Relaxed structures from a DFT study of an O vacancy holding one H in amorphous In-Ga-Zn oxide (In:Ga:Zn = 1:1:4)

They can include metastable forms and reference structures, such as a clean host or a free molecule. Learned potentials proposed many of the starting structures, and made any amorphous part.

A periodic cell (Ga12HIn12O83Zn48, charge +1), relaxed in r2SCAN:
156
Lattice="12.4607 0 0 0 12.4607 0 0 0 12.4607" pbc="T T T"
O 7.556 7.725 0.033
Zn 2.359 0.465 0.069
O 2.508 9.938 0.067
Zn 9.477 10.443 0.058
Zn 5.927 11.889 0.053
Zn 11.603 8.285 0.244
Zn 1.342 5.637 0.264
O 7.934 11.659 0.283
Zn 7.043 2.605 0.402
O 11.434 1.582 0.53
In 2.619 7.961 0.459
O 4.179 0.046 0.702
O 3.275 4.979 0.692
Zn 7.257 5.703 0.706
Ga 4.831 6.044 0.915
O 5.196 2.808 1.115
O 0.723 7.431 1.141
O 5.563 9.881 1.096
In 0.134 3.097 1.24
Ga 11.826 0.002 1.336
Zn 3.8 10.702 1.356
O 8.556 1.951 1.49
O 10.158 9.199 1.516
O 1.173 12.067 1.483
H 5.283 3.66 1.57
O 10.555 4.04 1.67
Ga 10.413 5.894 1.693
Zn 8.415 8.338 1.732
Zn 8.201 0.161 2.042
O 8.671 6.39 2.006
Zn 4.641 1.129 2.246
O 3.883 7.293 2.152
O 1.001 4.69 2.309
Zn 2.788 3.951 2.371
Zn 5.442 8.419 2.454
O 3.061 2.057 2.821
O 7.4 4.219 3.032
O 11.261 12.076 3.007
O 6.208 0.29 3.083
In 9.193 3.146 3.146
Zn 0.626 7.723 3.08
O 3.131 10.535 3.114
Ga 1.363 11.053 3.074
O 7.192 8.821 3.159
O 0.219 9.639 3.216
O 11.353 6.504 3.286
O 0.16 2.414 3.448
In 10.594 10.132 3.415
Zn 6.752 10.766 3.389
O 8.659 11.295 3.424
Zn 7.4 6.128 3.473
O 3.997 4.662 3.648
Zn 5.769 4.054 3.814
Ga 3.704 6.479 4.025
Ga 1.805 1.711 4.076
In 12.26 4.598 4.091
O 5.547 6.922 4.184
Zn 11.485 0.99 4.312
O 1.959 7.049 4.284
O 1.377 12.396 4.448
O 9.521 1.53 4.518
O 10.297 4.136 4.712
Zn 5.894 1.182 4.845
Zn 10.279 7.185 4.846
Zn 3.918 11.028 4.764
O 8.303 6.84 4.988
O 5.781 10.218 5.028
Zn 8.682 12.312 5.099
O 10.536 9.056 5.231
O 5.602 3.021 5.376
In 6.664 8.265 5.353
O 4.363 0.273 5.734
O 2.233 2.535 5.657
Zn 3.693 3.768 5.665
Zn 8.887 5.334 6.032
O 3.501 5.724 5.968
O 0.557 4.844 6.061
Zn 1.63 6.482 6.127
O 2.605 10.506 6.092
O 7.144 0.46 6.244
O 11.875 1.316 6.195
In 10.084 2.588 6.346
Ga 1.376 11.872 6.266
Zn 5.816 11.539 6.497
O 8.377 3.698 6.706
O 10.415 6.359 6.71
Zn 12.079 9.106 6.734
O 12.347 10.979 6.693
O 9.37 11.42 6.698
O 4.754 8.113 6.947
Zn 9.31 9.518 6.853
In 0.804 2.648 7.218
O 7.619 8.578 7.224
In 6.441 3.542 7.29
Ga 4.623 6.308 7.274
Zn 3.765 1.216 7.365
O 6.337 5.689 7.397
O 1.203 7.963 7.408
In 3.055 9.199 7.516
Zn 11.035 12.182 7.5
O 4.298 3.205 7.622
Zn 11.804 5.286 7.569
O 1.835 0.614 7.658
Zn 8.253 0.143 7.884
O 11.366 3.438 7.916
O 4.997 10.688 8.035
O 9.757 1.339 8.086
O 10.685 8.895 8.142
Zn 6.045 9.113 8.228
Zn 10.141 7.101 8.523
Zn 7.212 6.842 8.678
O 3.711 5.87 8.83
O 1.716 3.506 8.963
Ga 3.445 4.046 9.04
O 4.868 0.898 9.058
Zn 0.883 0.092 9.31
O 6.978 3.211 9.294
O 11.864 6.298 9.31
Ga 10.563 2.406 9.415
O 11.569 11.621 9.386
Ga 5.624 11.739 9.424
O 7.442 11.828 9.414
O 2.852 8.913 9.555
O 8.742 6.33 9.693
In 0.94 7.704 9.659
O 5.948 7.951 9.752
Zn 10.884 9.875 9.824
O 12.243 1.678 9.965
Ga 5.674 2.208 10.113
Zn 3.911 7.157 10.23
Zn 8.252 4.37 10.253
O 4.323 3.4 10.543
O 10.125 3.84 10.534
Zn 0.98 2.999 10.713
Zn 3.207 10.458 10.724
O 9.598 1.371 10.908
Zn 11.294 5.334 10.929
O 5.168 10.756 10.937
O 1.869 11.897 10.853
Zn 8.102 0.253 11.008
Zn 11.179 0.272 11.002
O 12.372 9.007 10.995
O 9.449 9.336 10.967
O 2.048 6.777 11.173
Zn 9.07 7.488 11.285
O 6.417 1.265 11.531
In 6.056 8.88 11.682
O 0.194 4.346 11.914
Zn 0.698 10.592 11.853
O 4.523 7.444 12.059
O 7.9 4.192 12.171
Zn 3.611 3.244 12.294
O 1.906 2.332 12.4
Zn 9.761 2.771 12.395
O 10.602 6.584 12.392
O 11.343 11.333 12.4

A periodic cell (Ga12HIn12O83Zn48, charge +1), relaxed in HSE06:
156
Lattice="12.4607 0 0 0 12.4607 0 0 0 12.4607" pbc="T T T"
O 7.546 7.737 0.022
Zn 5.923 11.873 0.044
Zn 2.359 0.466 0.068
O 2.512 9.926 0.058
Zn 9.488 10.453 0.063
Zn 11.605 8.276 0.235
Zn 1.341 5.634 0.269
O 7.935 11.667 0.291
Zn 7.036 2.612 0.407
In 2.62 7.959 0.443
O 11.44 1.59 0.555
O 4.18 0.042 0.701
O 3.266 4.974 0.697
Zn 7.263 5.707 0.691
Ga 4.814 6.043 0.923
O 5.193 2.818 1.123
O 0.738 7.432 1.136
O 5.546 9.864 1.075
In 0.131 3.105 1.242
Ga 11.835 0.005 1.34
Zn 3.791 10.7 1.353
O 8.55 1.965 1.503
O 10.156 9.208 1.525
O 1.176 12.065 1.484
H 5.274 3.672 1.563
O 10.556 4.045 1.69
Ga 10.413 5.895 1.698
Zn 8.414 8.341 1.723
Zn 8.181 0.172 2.048
O 8.674 6.396 1.992
O 3.879 7.3 2.136
Zn 4.633 1.127 2.24
O 0.992 4.676 2.321
Zn 2.787 3.953 2.385
Zn 5.443 8.422 2.447
O 3.066 2.063 2.849
O 11.274 12.072 3.009
O 6.206 0.298 3.09
O 7.412 4.227 3.071
Zn 0.636 7.727 3.076
O 3.126 10.551 3.113
Ga 1.36 11.059 3.078
In 9.189 3.152 3.151
O 7.193 8.825 3.155
O 0.221 9.645 3.215
O 11.354 6.5 3.286
O 0.162 2.413 3.449
In 10.603 10.137 3.408
Zn 6.771 10.773 3.416
O 8.67 11.304 3.43
Zn 7.41 6.141 3.461
O 4.009 4.681 3.635
Zn 5.77 4.05 3.827
Ga 3.714 6.488 4.019
Ga 1.799 1.713 4.086
In 12.244 4.589 4.085
O 5.545 6.943 4.179
Zn 11.479 1.002 4.307
O 1.991 7.093 4.283
O 9.525 1.543 4.521
O 1.384 12.396 4.457
O 10.298 4.127 4.712
Zn 10.277 7.192 4.85
Zn 3.911 11.011 4.772
Zn 5.893 1.173 4.869
O 8.303 6.837 4.985
O 5.774 10.204 5.023
Zn 8.694 12.32 5.104
O 10.534 9.064 5.215
In 6.676 8.265 5.333
O 5.599 3.019 5.386
O 4.362 0.263 5.744
O 2.209 2.552 5.659
Zn 3.692 3.758 5.673
O 0.544 4.872 6.03
Zn 8.899 5.323 6.018
O 3.505 5.715 5.963
Zn 1.637 6.485 6.102
O 2.614 10.508 6.119
O 7.147 0.436 6.244
O 11.868 1.318 6.199
In 10.083 2.589 6.35
Ga 1.385 11.87 6.269
Zn 5.81 11.523 6.493
O 8.368 3.688 6.689
O 10.409 6.352 6.71
Zn 12.07 9.114 6.738
O 12.366 10.979 6.707
O 9.384 11.428 6.702
Zn 9.306 9.525 6.849
O 4.72 8.101 6.962
In 0.801 2.628 7.223
O 7.601 8.595 7.191
In 6.441 3.555 7.289
Ga 4.611 6.299 7.275
Zn 3.773 1.198 7.384
O 6.323 5.687 7.406
O 1.196 7.955 7.413
In 3.029 9.174 7.513
Zn 11.044 12.185 7.496
O 4.307 3.193 7.625
Zn 11.808 5.282 7.554
O 1.832 0.614 7.657
Zn 8.263 0.147 7.882
O 11.38 3.432 7.903
O 5.016 10.688 8.045
O 9.756 1.358 8.087
O 10.674 8.896 8.138
Zn 6.026 9.092 8.211
Zn 10.149 7.095 8.517
Zn 7.19 6.827 8.701
O 3.71 5.848 8.828
O 1.721 3.486 8.957
Ga 3.446 4.029 9.034
O 4.878 0.885 9.067
Zn 0.885 0.09 9.315
O 6.965 3.219 9.285
O 11.87 6.299 9.307
Ga 10.572 2.407 9.412
O 11.572 11.626 9.386
Ga 5.644 11.732 9.425
O 7.454 11.846 9.42
O 2.836 8.91 9.544
O 8.738 6.338 9.691
In 0.935 7.699 9.66
O 5.939 7.951 9.753
Zn 10.893 9.873 9.817
O 12.243 1.678 9.966
Ga 5.675 2.204 10.106
Zn 3.893 7.149 10.22
Zn 8.255 4.361 10.252
O 4.316 3.383 10.535
O 10.128 3.839 10.517
Zn 0.98 2.996 10.717
Zn 3.213 10.452 10.719
O 9.606 1.375 10.914
Zn 11.293 5.33 10.928
O 5.179 10.745 10.93
O 1.876 11.894 10.852
Zn 8.098 0.271 11.02
Zn 11.18 0.273 10.999
O 12.384 9.005 10.989
O 9.477 9.338 10.983
O 2.038 6.782 11.169
Zn 9.065 7.499 11.284
O 6.415 1.274 11.53
In 6.031 8.861 11.682
Zn 0.704 10.594 11.843
O 0.193 4.345 11.92
O 4.511 7.428 12.049
O 7.902 4.188 12.166
Zn 3.615 3.25 12.289
O 1.909 2.336 12.407
Zn 9.761 2.761 12.403
O 10.604 6.582 12.398
O 11.355 11.346 12.402

A periodic cell (Ga12HIn12O83Zn48, charge +1), relaxed in r2SCAN:
156
Lattice="12.4607 0 0 0 12.4607 0 0 0 12.4607" pbc="T T T"
O 7.581 7.946 0.014
O 2.5 9.903 0.044
Zn 2.338 0.5 0.071
Zn 9.475 10.44 0.079
Zn 5.895 11.899 0.059
Zn 1.372 5.612 0.242
H 7.129 7.118 0.266
Zn 11.623 8.262 0.259
O 7.907 11.637 0.286
In 2.651 7.929 0.448
O 11.417 1.583 0.543
Zn 6.914 2.454 0.515
O 4.142 0.026 0.695
O 3.295 4.983 0.663
Ga 4.86 5.996 0.909
O 5.502 9.863 1.046
Zn 7.183 5.122 1.093
O 0.743 7.421 1.129
In 0.108 3.112 1.222
Ga 11.818 0.006 1.35
Zn 3.748 10.698 1.348
O 5.226 2.823 1.386
O 8.531 1.896 1.545
O 10.156 9.193 1.543
O 1.162 12.034 1.467
O 10.512 4.048 1.678
Ga 10.335 5.899 1.703
Zn 8.459 8.341 1.895
O 8.57 6.387 1.994
Zn 8.198 0.104 2.064
O 3.911 7.274 2.121
Zn 4.613 1.105 2.234
Zn 2.77 3.936 2.334
O 0.981 4.695 2.284
Zn 5.413 8.455 2.461
O 3.02 2.038 2.831
O 7.383 4.22 2.961
O 11.271 12.081 3.026
O 6.194 0.242 3.093
Zn 0.625 7.717 3.063
O 3.125 10.528 3.123
Ga 1.357 11.057 3.087
In 9.184 3.124 3.166
Zn 5.577 3.63 3.231
O 7.151 8.88 3.175
O 0.22 9.634 3.225
O 11.313 6.518 3.269
In 10.61 10.141 3.448
O 0.141 2.433 3.464
Zn 6.743 10.799 3.458
O 8.677 11.281 3.472
O 3.974 4.669 3.603
Zn 7.261 6.053 3.581
Ga 3.706 6.462 4.007
Ga 1.786 1.727 4.102
In 12.242 4.609 4.07
O 5.526 6.979 4.173
Zn 11.487 0.997 4.328
O 1.961 7.054 4.263
O 1.364 12.401 4.458
O 9.528 1.532 4.551
O 10.281 4.149 4.709
Zn 5.896 1.2 4.835
Zn 10.263 7.186 4.849
Zn 3.91 11.043 4.771
O 8.281 6.848 4.974
O 5.769 10.23 5.08
Zn 8.682 12.326 5.131
O 5.653 3.079 5.163
O 10.533 9.052 5.252
In 6.648 8.283 5.374
Zn 3.774 3.781 5.524
O 4.362 0.289 5.717
O 2.277 2.555 5.667
O 3.505 5.732 5.944
O 0.538 4.86 6.045
Zn 8.866 5.349 6.036
Zn 1.638 6.481 6.106
O 2.594 10.513 6.096
O 11.897 1.334 6.205
O 7.139 0.501 6.266
Ga 1.361 11.876 6.277
In 10.11 2.607 6.36
Zn 5.807 11.581 6.515
O 8.396 3.702 6.71
O 10.391 6.369 6.721
Zn 12.079 9.105 6.748
O 12.329 10.983 6.696
O 9.359 11.431 6.73
Zn 9.314 9.529 6.875
O 4.764 8.11 6.957
In 0.833 2.681 7.21
In 6.441 3.538 7.183
Ga 4.637 6.293 7.246
O 7.628 8.575 7.237
Zn 3.744 1.259 7.319
O 6.363 5.7 7.35
O 1.201 7.958 7.403
In 3.059 9.194 7.506
Zn 11.032 12.194 7.518
O 4.342 3.227 7.559
Zn 11.797 5.305 7.562
O 1.831 0.621 7.659
Zn 8.254 0.177 7.907
O 11.395 3.452 7.927
O 4.982 10.699 8.033
O 9.775 1.355 8.098
O 10.686 8.896 8.165
Zn 6.052 9.141 8.218
Zn 10.126 7.101 8.536
Zn 7.212 6.847 8.655
O 3.765 5.842 8.82
O 4.862 0.936 9.013
O 1.774 3.481 8.961
Ga 3.507 4.018 9.039
O 6.957 3.237 9.242
Zn 0.874 0.123 9.316
O 11.852 6.308 9.317
Ga 10.583 2.422 9.429
O 11.564 11.641 9.402
Ga 5.599 11.782 9.402
O 7.422 11.833 9.413
O 2.85 8.909 9.547
O 8.713 6.332 9.721
In 0.93 7.716 9.659
O 5.966 7.983 9.747
Zn 10.887 9.893 9.837
O 12.255 1.703 10.004
Ga 5.688 2.221 10.088
Zn 3.901 7.122 10.221
Zn 8.218 4.33 10.269
O 10.099 3.856 10.515
O 4.33 3.377 10.584
Zn 1.058 2.999 10.727
Zn 3.146 10.478 10.697
O 9.587 1.367 10.915
Zn 11.288 5.318 10.928
O 5.101 10.822 10.911
O 1.829 11.913 10.874
Zn 8.094 0.242 11.015
Zn 11.184 0.292 11.026
O 12.363 9.01 11.008
O 9.443 9.349 10.976
O 2.059 6.776 11.153
Zn 9.135 7.496 11.256
O 6.383 1.232 11.508
In 5.939 8.976 11.612
O 0.196 4.346 11.896
Zn 0.684 10.593 11.896
O 4.574 7.397 12.037
O 7.91 3.985 12.202
O 1.967 2.379 12.426
Zn 9.666 2.751 12.409
Zn 3.793 3.184 12.436
O 10.571 6.587 12.402
O 11.32 11.336 12.418

A periodic cell (Ga12HIn12O83Zn48, charge +1), relaxed in HSE06:
156
Lattice="12.4607 0 0 0 12.4607 0 0 0 12.4607" pbc="T T T"
O 7.562 7.956 0.012
O 2.503 9.893 0.037
Zn 2.337 0.501 0.071
Zn 9.485 10.445 0.086
Zn 5.893 11.885 0.05
Zn 1.374 5.609 0.245
Zn 11.628 8.248 0.246
H 7.115 7.139 0.282
O 7.911 11.644 0.294
In 2.653 7.928 0.437
Zn 6.911 2.45 0.517
O 11.425 1.589 0.566
O 4.144 0.024 0.693
O 3.292 4.982 0.666
Ga 4.849 6 0.915
O 5.487 9.854 1.028
Zn 7.201 5.113 1.092
O 0.758 7.421 1.125
In 0.104 3.12 1.222
Zn 3.74 10.7 1.345
Ga 11.827 0.008 1.354
O 5.227 2.829 1.39
O 1.164 12.035 1.472
O 8.53 1.905 1.559
O 10.154 9.202 1.558
O 10.512 4.053 1.697
Ga 10.337 5.899 1.711
Zn 8.457 8.347 1.892
O 8.573 6.395 1.983
Zn 8.179 0.112 2.073
O 3.908 7.282 2.107
Zn 4.608 1.109 2.224
Zn 2.77 3.941 2.345
O 0.972 4.68 2.294
Zn 5.411 8.462 2.455
O 3.028 2.048 2.857
O 7.393 4.227 2.969
O 11.282 12.077 3.027
O 6.194 0.247 3.097
Zn 0.634 7.724 3.06
O 3.12 10.543 3.122
Ga 1.354 11.064 3.091
In 9.18 3.128 3.171
Zn 5.582 3.643 3.236
O 7.149 8.883 3.173
O 0.221 9.643 3.226
O 11.313 6.513 3.271
In 10.619 10.147 3.445
O 0.145 2.433 3.466
Zn 6.758 10.805 3.482
O 8.686 11.286 3.479
O 3.981 4.687 3.598
Zn 7.265 6.068 3.568
Ga 3.713 6.471 4.004
Ga 1.782 1.73 4.11
In 12.227 4.598 4.064
O 5.522 6.998 4.168
Zn 11.485 1.008 4.324
O 1.989 7.095 4.262
O 1.371 12.403 4.466
O 9.534 1.543 4.551
O 10.28 4.14 4.708
Zn 3.902 11.027 4.779
Zn 5.894 1.194 4.855
Zn 10.259 7.192 4.855
O 8.28 6.843 4.97
O 5.762 10.215 5.075
Zn 8.693 12.334 5.136
O 5.648 3.076 5.164
O 10.532 9.059 5.239
In 6.656 8.281 5.356
Zn 3.772 3.777 5.52
O 4.361 0.281 5.726
O 2.255 2.571 5.669
O 3.508 5.728 5.941
O 0.524 4.887 6.013
Zn 8.879 5.335 6.021
Zn 1.643 6.482 6.081
O 2.603 10.516 6.124
O 11.89 1.336 6.209
O 7.141 0.476 6.262
Ga 1.369 11.875 6.28
In 10.108 2.606 6.362
Zn 5.8 11.566 6.509
O 8.381 3.686 6.68
O 10.384 6.361 6.723
O 12.347 10.983 6.71
O 9.37 11.436 6.734
Zn 12.07 9.113 6.754
Zn 9.309 9.534 6.872
O 4.733 8.1 6.97
In 0.831 2.661 7.213
In 6.439 3.554 7.179
Ga 4.626 6.286 7.248
O 7.61 8.587 7.208
Zn 3.753 1.244 7.335
O 6.35 5.699 7.362
O 1.196 7.952 7.409
Zn 11.8 5.299 7.547
In 3.034 9.169 7.502
Zn 11.038 12.195 7.516
O 4.354 3.217 7.562
O 1.828 0.622 7.658
Zn 8.261 0.181 7.901
O 11.409 3.445 7.912
O 5.002 10.701 8.042
O 9.774 1.372 8.098
O 10.675 8.897 8.162
Zn 6.032 9.122 8.204
Zn 10.135 7.095 8.533
Zn 7.196 6.839 8.673
O 3.764 5.824 8.82
O 4.87 0.924 9.022
O 1.781 3.461 8.954
Ga 3.509 4.003 9.031
O 6.948 3.24 9.232
Zn 0.875 0.121 9.32
O 11.861 6.308 9.314
Ga 10.59 2.422 9.425
O 11.564 11.643 9.405
Ga 5.618 11.777 9.404
O 7.432 11.849 9.418
O 2.836 8.908 9.536
O 8.71 6.343 9.721
In 0.927 7.711 9.661
O 5.96 7.984 9.749
Zn 10.892 9.889 9.835
O 12.255 1.704 10.003
Ga 5.69 2.217 10.081
Zn 3.885 7.112 10.214
Zn 8.22 4.319 10.269
O 10.101 3.857 10.491
O 4.331 3.366 10.575
Zn 1.058 2.998 10.729
Zn 3.153 10.472 10.694
O 9.594 1.371 10.92
Zn 11.286 5.313 10.925
O 5.112 10.81 10.903
O 1.836 11.909 10.871
Zn 8.092 0.255 11.025
Zn 11.185 0.295 11.024
O 12.375 9.005 11.001
O 9.467 9.343 10.995
O 2.051 6.784 11.152
Zn 9.122 7.497 11.266
O 6.38 1.236 11.505
In 5.914 8.961 11.61
O 0.195 4.345 11.9
Zn 0.689 10.595 11.884
O 4.563 7.387 12.028
O 7.914 3.974 12.199
O 1.969 2.382 12.431
Zn 9.661 2.736 12.419
Zn 3.796 3.193 12.429
O 10.571 6.584 12.409
O 11.332 11.347 12.42

A periodic cell (Ga12HIn12O83Zn48, charge +1), relaxed in r2SCAN:
156
Lattice="12.4607 0 0 0 12.4607 0 0 0 12.4607" pbc="T T T"
Zn 2.345 0.535 0.002
Zn 9.744 2.764 0.032
Zn 1.234 5.648 0.097
O 7.561 7.651 0.105
Zn 5.939 11.857 0.065
In 2.351 8.084 0.249
Zn 9.538 10.525 0.204
O 7.967 11.647 0.335
O 11.483 1.583 0.529
O 3.058 4.895 0.55
Zn 7.994 5.729 0.46
O 4.164 0.108 0.634
Zn 6.979 2.621 0.658
O 0.511 7.402 0.996
O 5.446 9.911 1.095
In 0.164 3.136 1.223
Ga 4.187 6.15 1.223
O 5.215 2.978 1.336
Zn 3.698 10.824 1.316
Ga 11.918 0.043 1.4
O 8.628 1.885 1.536
O 1.272 12.134 1.543
O 10.609 4.077 1.598
O 10.08 9.224 1.623
Ga 10.571 5.951 1.72
Zn 8.351 8.334 1.885
Zn 8.275 0.131 2.104
Zn 4.676 1.209 2.126
O 8.801 6.402 2.11
O 3.376 7.598 2.071
O 1.055 4.691 2.344
Zn 2.842 3.961 2.357
Zn 5.019 8.779 2.629
O 7.498 4.078 2.913
O 4.367 5.269 2.917
O 6.205 0.319 3.041
O 3.221 2.195 2.997
Zn 0.591 7.725 2.985
In 9.353 3.11 3.126
O 7.048 8.914 3.134
O 3.22 10.543 3.134
Ga 1.43 11.06 3.108
O 11.331 12.062 3.053
Zn 5.646 3.733 3.184
O 0.297 9.638 3.222
O 0.206 2.315 3.321
O 11.37 6.557 3.337
Zn 6.778 10.847 3.382
In 10.641 10.128 3.462
O 8.691 11.346 3.546
Zn 7.856 5.688 3.676
Ga 1.812 1.723 4.051
Ga 3.543 6.607 4.059
In 12.446 4.737 4.153
Zn 11.506 1.019 4.336
O 1.721 6.765 4.276
O 4.861 7.808 4.276
O 1.519 12.395 4.476
O 9.565 1.569 4.555
O 10.519 4.114 4.597
Zn 5.773 1.176 4.759
Zn 3.958 11.061 4.824
O 5.538 3.098 5.028
O 8.101 6.856 5.035
Zn 10.183 7.09 4.952
O 5.843 10.458 5.065
In 6.606 8.43 5.238
O 10.591 8.995 5.233
Zn 8.645 12.458 5.175
O 2.133 2.721 5.557
Zn 3.793 3.602 5.707
O 4.373 0.305 5.826
O 3.636 5.611 5.816
O 11.906 1.404 6.192
O 0.533 4.932 6.203
Zn 1.69 6.465 6.228
O 2.668 10.509 6.183
In 10.138 2.789 6.299
Ga 1.425 11.878 6.289
O 7.069 0.813 6.402
O 8.341 3.795 6.436
O 12.323 11.064 6.604
Zn 5.919 11.651 6.59
Zn 8.296 5.699 6.658
Zn 12.179 9.173 6.675
O 9.323 11.579 6.745
O 10.162 6.333 6.773
Zn 9.396 9.669 6.775
O 4.909 7.971 7.044
O 7.691 8.836 6.973
In 6.571 3.071 7.085
In 0.828 2.749 7.203
Ga 4.774 6.157 7.191
O 1.325 8.02 7.365
Zn 3.787 1.071 7.528
O 6.464 5.501 7.507
Zn 11.049 12.322 7.455
O 1.842 0.659 7.645
O 4.428 3.034 7.578
Zn 11.659 5.379 7.599
In 3.318 9.207 7.553
O 11.424 3.507 7.911
Zn 8.274 0.314 8.018
O 9.785 1.478 8.042
O 5.246 10.502 8.025
O 10.789 9.053 8.094
Zn 6.339 8.814 8.271
Zn 10.082 7.332 8.476
O 3.842 5.75 8.764
O 1.855 3.447 8.953
Ga 3.602 3.93 9.02
O 7.059 2.654 9.119
O 4.798 0.628 9.193
Zn 0.856 0.22 9.292
O 11.82 6.42 9.289
Ga 10.568 2.512 9.383
Zn 6.845 6.205 9.403
O 11.552 11.756 9.391
In 0.974 7.751 9.525
Ga 5.756 11.535 9.453
O 7.545 11.853 9.52
O 8.675 6.757 9.567
O 2.933 8.926 9.567
Zn 11.018 9.964 9.796
O 5.855 7.881 9.879
O 12.238 1.792 9.983
Ga 5.685 1.971 10.129
O 9.917 4.024 10.211
Zn 3.941 7.059 10.224
Zn 7.998 4.015 10.251
H 6.575 4.998 10.427
O 4.407 3.244 10.54
Zn 1.055 3.064 10.7
Zn 3.236 10.543 10.657
Zn 11.13 5.372 10.844
O 1.892 11.985 10.79
O 9.621 1.5 10.937
O 0.087 9.066 10.907
O 5.214 10.662 10.987
Zn 8.146 0.344 11.12
Zn 11.214 0.403 11.069
O 2.068 6.781 11.051
Zn 8.967 7.652 11.182
O 9.881 9.302 11.227
O 6.442 1.259 11.67
O 0.071 4.351 11.824
In 5.93 8.751 11.842
Zn 0.692 10.705 11.762
O 4.549 7.187 12.187
O 8.05 4.003 12.257
O 1.959 2.408 12.405
Zn 3.807 3.187 12.364
O 10.46 6.545 12.368
O 11.412 11.397 12.44
Zn 11.411 8.335 12.459
O 2.493 10.049 12.455

A periodic cell (Ga12HIn12O83Zn48, charge +1), relaxed in HSE06:
156
Lattice="12.4607 0 0 0 12.4607 0 0 0 12.4607" pbc="T T T"
Zn 2.349 0.529 0.016
Zn 9.742 2.734 0.092
Zn 1.223 5.655 0.083
O 7.568 7.678 0.072
Zn 5.94 11.848 0.053
Zn 9.554 10.553 0.214
In 2.351 8.086 0.256
O 7.973 11.67 0.338
Zn 8.057 5.759 0.393
O 4.167 0.09 0.644
O 11.484 1.595 0.563
O 3.03 4.891 0.559
Zn 6.973 2.655 0.651
O 0.52 7.403 0.992
O 5.445 9.882 1.073
In 0.162 3.145 1.233
Ga 4.167 6.137 1.218
O 5.208 2.982 1.34
Zn 3.707 10.801 1.323
Ga 11.925 0.047 1.406
O 1.269 12.128 1.548
O 8.605 1.907 1.568
O 10.61 4.077 1.639
O 10.081 9.248 1.63
Ga 10.573 5.946 1.731
Zn 8.359 8.345 1.854
O 3.403 7.611 2.041
Zn 8.24 0.146 2.112
Zn 4.669 1.212 2.12
O 8.802 6.413 2.084
Zn 2.827 3.96 2.369
O 1.038 4.68 2.376
Zn 5.068 8.739 2.61
O 4.346 5.26 2.909
O 6.199 0.324 3.048
O 3.217 2.195 3.011
O 7.488 4.09 2.951
Zn 0.598 7.723 2.989
O 7.075 8.928 3.126
O 3.204 10.546 3.135
Ga 1.423 11.059 3.111
O 11.333 12.06 3.052
In 9.322 3.12 3.154
Zn 5.64 3.737 3.194
O 0.288 9.643 3.219
O 0.214 2.316 3.336
O 11.374 6.544 3.344
Zn 6.79 10.855 3.407
In 10.643 10.137 3.461
Zn 7.846 5.736 3.636
O 8.694 11.36 3.554
Ga 1.815 1.718 4.065
In 12.403 4.696 4.149
Ga 3.578 6.594 4.079
O 4.958 7.722 4.236
Zn 11.498 1.028 4.332
O 1.78 6.843 4.278
O 1.52 12.39 4.483
O 9.564 1.576 4.562
O 10.496 4.099 4.611
Zn 5.767 1.168 4.777
Zn 3.937 11.047 4.828
O 5.535 3.089 5.039
O 8.117 6.856 5.035
Zn 10.188 7.103 4.964
O 5.821 10.433 5.051
Zn 8.649 0.002 5.187
In 6.636 8.432 5.216
O 10.585 9.009 5.224
O 2.136 2.702 5.577
Zn 3.791 3.598 5.723
O 4.369 0.287 5.833
O 3.644 5.603 5.819
O 11.904 1.395 6.194
O 0.53 4.946 6.159
Zn 1.68 6.478 6.198
O 2.665 10.508 6.207
In 10.136 2.776 6.308
Ga 1.424 11.876 6.294
O 7.062 0.79 6.402
O 8.341 3.771 6.462
Zn 8.304 5.676 6.636
O 12.332 11.062 6.618
Zn 5.907 11.623 6.579
Zn 12.171 9.18 6.685
O 10.174 6.319 6.773
Zn 9.388 9.673 6.781
O 9.326 11.584 6.756
O 4.867 7.967 7.037
O 7.667 8.863 6.952
In 6.565 3.072 7.086
In 0.834 2.72 7.204
Ga 4.77 6.156 7.196
O 1.317 8.013 7.378
Zn 3.786 1.057 7.534
O 6.46 5.506 7.497
Zn 11.05 12.321 7.456
O 4.433 3.023 7.585
Zn 11.677 5.363 7.588
In 3.295 9.195 7.56
O 1.836 0.652 7.651
O 11.452 3.491 7.884
Zn 8.274 0.322 8.015
O 9.787 1.487 8.049
O 5.242 10.504 8.036
O 10.778 9.053 8.096
Zn 6.308 8.811 8.247
Zn 10.114 7.309 8.469
O 3.844 5.733 8.764
O 1.857 3.431 8.95
Ga 3.599 3.919 9.017
O 7.036 2.644 9.11
O 4.79 0.617 9.204
Zn 0.861 0.22 9.307
O 11.843 6.413 9.285
Ga 10.578 2.525 9.373
Zn 6.854 6.207 9.391
O 11.556 11.768 9.397
O 8.664 6.814 9.544
In 0.979 7.75 9.532
Ga 5.762 11.534 9.454
O 7.54 11.875 9.526
O 2.919 8.929 9.562
Zn 11.03 9.972 9.786
O 5.843 7.878 9.87
O 12.234 1.799 9.986
Ga 5.67 1.966 10.125
O 9.913 4.065 10.108
Zn 8.009 3.976 10.243
Zn 3.943 7.039 10.226
H 6.597 4.998 10.434
O 4.4 3.24 10.538
Zn 1.051 3.062 10.708
Zn 3.239 10.538 10.661
Zn 11.115 5.366 10.843
O 1.894 11.983 10.8
O 0.089 9.061 10.9
O 9.623 1.534 10.951
O 5.222 10.652 10.981
Zn 8.137 0.376 11.122
Zn 11.207 0.42 11.064
O 2.073 6.8 11.062
Zn 8.941 7.734 11.132
O 9.902 9.334 11.238
O 6.431 1.274 11.67
O 0.06 4.348 11.835
In 5.907 8.729 11.828
Zn 0.692 10.701 11.758
O 8.085 4.004 12.25
O 4.58 7.135 12.18
O 1.954 2.404 12.418
Zn 3.799 3.196 12.362
O 10.454 6.534 12.378
Zn 11.402 8.325 12.448
O 11.422 11.424 12.435
O 2.494 10.038 12.454
